Relaxed structures from a DFT study of the gas-phase abstraction NbCl5 + CH3 → NbCl4 + CH3Cl

They can include metastable forms and fragments. Learned potentials proposed many of the starting structures.

A free molecule (4 Cl and 1 Nb atoms, doublet), relaxed in ωB97X-D3(BJ):
5
pbc="F F F"
Nb -0.001 0.001 0.001
Cl 0.963 -1.755 -1.051
Cl -2.157 0.447 -0.515
Cl 0.022 -0.519 2.202
Cl 1.174 1.826 -0.637

The products' complex (1 C, 5 Cl, 3 H and 1 Nb atoms, doublet), relaxed in ωB97X-D3(BJ):
10
pbc="F F F"
Nb 1.337 0.157 1.014
Cl 0.298 2.161 0.649
Cl 0.19 -0.512 -1.396
Cl 3.147 -0.538 -0.185
Cl -0.216 -1.296 1.854
Cl 2.449 0.664 2.938
C -1.558 -0.202 -1.238
H -2.017 -0.462 -2.198
H -1.94 -0.834 -0.429
H -1.691 0.861 -1.008

The reactants' complex (1 C, 5 Cl, 3 H and 1 Nb atoms, doublet), relaxed in ωB97X-D3(BJ):
10
pbc="F F F"
Nb -0.369 0.345 1.015
Cl 0.096 2.404 0.095
Cl -2.325 0.354 -0.196
Cl 1.888 0.114 1.396
Cl -0.547 -1.945 1.14
Cl -1.103 0.932 3.035
C 0.558 -0.525 -1.534
H 1.385 -1.15 -1.19
H 0.778 0.482 -1.896
H -0.361 -1.012 -1.866
